Relaxed structures: Pm-3n Nb3Te(111) on Fd-3m LiGa(111)

1 cell of Nb3Te(111) on 3 of LiGa(111), with [10-1] along [1-21]; the film is strained by +1.2% and +1.2% in the plane and −0.8% along its normal. The learned potential PET-MAD placed the film on the substrate, for up to three pairs of terminations. DFT then relaxed up to 6 Å on each side of the interface, with the rest of the substrate held and the rest of the film rigid, and the same atoms of each slab alone.

The interface (24 Ga, 24 Li, 24 Nb and 8 Te atoms), relaxed in r2SCAN+rVV10:
80
Lattice="0 7.5188 0 -6.5115 -3.7594 0 0 0 40.32" pbc="T T F"
Li -4.344 0.001 7.254
Li -0.003 0.001 7.254
Li -2.174 3.76 7.254
Ga -2.172 1.25 8.296
Ga -4.342 5.01 8.296
Ga -0.001 5.01 8.296
Ga -4.341 2.504 9.01
Ga 0 2.504 9.01
Ga -2.17 6.263 9.01
Li -4.344 -0.002 9.988
Li -0.003 -0.002 9.988
Li -2.173 3.758 9.988
Li -4.346 -2.509 10.941
Li -2.175 1.251 10.941
Li -0.005 5.01 10.941
Ga -4.342 2.504 11.819
Ga -0.001 2.504 11.819
Ga -2.171 6.263 11.819
Ga -4.341 0 12.706
Ga 0 0 12.706
Ga -2.171 3.759 12.706
Li -4.341 -2.506 13.592
Li -2.171 1.253 13.592
Li 0 5.013 13.592
Li -2.171 -1.253 14.478
Li -4.341 2.506 14.478
Li 0 2.506 14.478
Ga -4.341 0 15.364
Ga 0 0 15.364
Ga -2.171 3.759 15.364
Ga -4.421 -2.469 16.315
Ga -6.502 1.165 16.315
Ga -2.1 1.308 16.316
Li -2.168 -1.251 17
Li -4.346 2.512 17.169
Li -4.372 -0.031 17.871
Li -0.021 0.061 17.87
Li -2.132 3.758 17.873
Li -0.004 2.521 18.807
Ga -6.484 1.344 19.027
Ga -2.254 1.254 19.03
Ga -4.295 4.961 19.027
Ga -2.172 -1.24 19.581
Ga -4.343 2.52 19.893
Li -4.441 -0.24 20.43
Li -0.175 0.232 20.427
Li -1.907 3.818 20.43
Ga -0.003 2.525 21.55
Nb -2.731 1.481 21.917
Nb -6.058 1.648 21.912
Nb -4.249 4.437 21.917
Te -2.175 -1.241 22.705
Nb -6.453 -3.167 23.382
Nb -4.877 -0.217 23.386
Nb -1.708 3.429 23.385
Te -4.347 2.521 24.146
Nb -3.823 -2.182 24.9
Nb -2.168 0.66 24.902
Nb -0.532 5.322 24.904
Te -0.003 2.519 25.605
Nb -4.344 0.645 26.406
Nb -5.971 3.455 26.406
Nb -2.725 3.458 26.408
Te -2.174 -1.24 27.15
Nb -4.862 -2.19 27.886
Nb -1.655 1.561 27.888
Nb -0.008 4.426 27.889
Te -4.344 2.52 28.658
Nb -3.8 -0.313 29.437
Nb -0.559 -0.297 29.44
Nb -2.165 4.407 29.441
Te -0.004 2.518 29.973
Nb -5.974 1.464 30.887
Nb -2.617 1.633 30.884
Nb -4.448 4.457 30.885
Te -2.177 -1.241 31.79
Nb -4.998 -0.461 32.236
Nb -0.094 0.814 32.236
Nb -1.439 3.447 32.235
Te -4.339 2.517 33.132

The strained slab of Pm-3n Nb3Te(111) alone (24 Nb and 8 Te atoms), relaxed in r2SCAN+rVV10:
32
Lattice="0 7.5188 0 -6.5115 -3.7594 0 0 0 25.6" pbc="T T F"
Nb -5.871 1.893 7.248
Nb -4.133 4.171 7.248
Nb -3.013 1.525 7.254
Te -2.174 -1.235 7.691
Nb -6.403 -3.116 8.57
Nb -4.938 -0.191 8.568
Nb -1.688 3.374 8.566
Te -4.342 2.528 9.524
Nb -3.804 -2.155 10.031
Nb -2.156 0.643 10.035
Nb -0.556 5.34 10.034
Te -0.004 2.528 10.816
Nb -4.333 0.625 11.611
Nb -5.998 3.468 11.612
Nb -2.702 3.489 11.613
Te -2.173 -1.234 12.343
Nb -4.86 -2.184 13.08
Nb -1.654 1.568 13.081
Nb -0.007 4.433 13.082
Te -4.343 2.527 13.851
Nb -3.799 -0.306 14.63
Nb -0.558 -0.291 14.633
Nb -2.163 4.414 14.634
Te -0.003 2.525 15.166
Nb -5.972 1.47 16.08
Nb -2.616 1.64 16.077
Nb -4.446 4.463 16.079
Te -2.175 -1.234 16.984
Nb -4.996 -0.454 17.429
Nb -0.092 0.82 17.429
Nb -1.437 3.453 17.428
Te -4.338 2.523 18.325

The interface (24 Ga, 24 Li, 24 Nb and 8 Te atoms), relaxed in r2SCAN+rVV10:
80
Lattice="0 7.5188 0 -6.5115 -3.7594 0 0 0 40.32" pbc="T T F"
Li -4.344 0.001 7.319
Li -0.003 0.001 7.319
Li -2.174 3.76 7.319
Ga -2.172 1.25 8.362
Ga -4.342 5.01 8.362
Ga -0.001 5.01 8.362
Ga -4.341 2.504 9.075
Ga 0 2.504 9.075
Ga -2.17 6.263 9.075
Li -4.344 -0.002 10.053
Li -0.003 -0.002 10.053
Li -2.173 3.758 10.053
Li -4.346 -2.509 11.006
Li -2.175 1.251 11.006
Li -0.005 5.01 11.006
Ga -4.342 2.504 11.884
Ga -0.001 2.504 11.884
Ga -2.171 6.263 11.884
Ga -4.341 0 12.771
Ga 0 0 12.771
Ga -2.171 3.759 12.771
Li -4.341 -2.506 13.657
Li -2.171 1.253 13.657
Li 0 5.013 13.657
Li -2.171 -1.253 14.543
Li -4.341 2.506 14.543
Li 0 2.506 14.543
Ga -4.341 0 15.43
Ga 0 0 15.43
Ga -2.171 3.759 15.43
Ga -4.343 -2.505 16.244
Ga -2.171 1.254 16.319
Ga -0.002 5.014 16.263
Li -6.315 -1.135 17.253
Li -4.542 2.62 17.252
Li -2.169 6.034 17.253
Li -3.825 0.279 18.375
Li -0.5 0.306 18.377
Li -2.187 3.171 18.375
Ga -4.339 5.011 18.905
Ga 0.001 5.011 18.955
Ga -4.343 2.493 19.933
Ga -0.011 2.513 19.933
Ga -2.157 6.269 19.933
Ga -2.171 1.251 20.615
Li -4.73 0.049 21.142
Li -6.36 3.401 21.14
Li -1.94 4.07 21.141
Te -4.343 -2.505 22.236
Nb -2.103 -0.571 22.763
Nb -3.779 2.105 22.762
Nb -0.628 2.224 22.762
Te -6.511 1.251 23.379
Nb -6.051 -3.44 24.254
Nb -4.295 -0.563 24.257
Nb -2.682 3.997 24.255
Te -2.172 1.251 25.046
Nb -4.902 2.187 25.725
Nb -0.001 3.15 25.723
Nb -1.617 5.938 25.724
Te -4.344 -2.509 26.458
Nb -3.808 0.308 27.251
Nb -0.539 0.305 27.251
Nb -2.171 3.135 27.254
Te -0.004 5.008 27.998
Nb -5.999 -1.548 28.73
Nb -4.351 3.094 28.727
Nb -2.681 5.96 28.729
Te -2.176 1.248 29.497
Nb -4.894 0.312 30.299
Nb -1.624 4.07 30.296
Nb -0.003 6.881 30.293
Te -4.342 5.008 30.787
Nb -2.295 -0.667 31.725
Nb -0.452 2.098 31.729
Nb -3.772 2.317 31.726
Te -0.008 5.014 32.665
Nb -4.498 -0.841 33.054
Nb -5.712 4.055 33.065
Nb -2.836 4.3 33.062

The strained slab of Pm-3n Nb3Te(111) alone (24 Nb and 8 Te atoms), relaxed in r2SCAN+rVV10:
32
Lattice="0 7.5188 0 -6.5115 -3.7594 0 0 0 25.6" pbc="T T F"
Te -4.34 -2.503 7.261
Nb -2.048 -0.437 8.158
Nb -3.702 1.985 8.161
Nb -0.758 2.212 8.162
Te -0.001 5.012 8.595
Nb -6.048 -3.396 9.488
Nb -4.253 -0.586 9.492
Nb -2.716 3.971 9.484
Te -2.169 1.251 10.405
Nb -6.503 -0.62 10.954
Nb -4.894 2.189 10.954
Nb -1.624 5.938 10.954
Te -4.339 5.008 11.713
Nb -3.818 0.306 12.524
Nb -0.529 0.295 12.522
Nb -2.163 3.145 12.524
Te -0.001 5.008 13.261
Nb -5.997 -1.548 13.992
Nb -4.349 3.094 13.99
Nb -2.679 5.96 13.992
Te -2.174 1.248 14.759
Nb -4.892 0.312 15.562
Nb -1.621 4.07 15.559
Nb -0.001 6.881 15.556
Te -4.34 5.008 16.05
Nb -2.292 -0.667 16.988
Nb -0.449 2.098 16.991
Nb -3.77 2.318 16.989
Te -0.005 5.015 17.928
Nb -4.496 -0.841 18.317
Nb -5.71 4.055 18.328
Nb -2.833 4.3 18.325
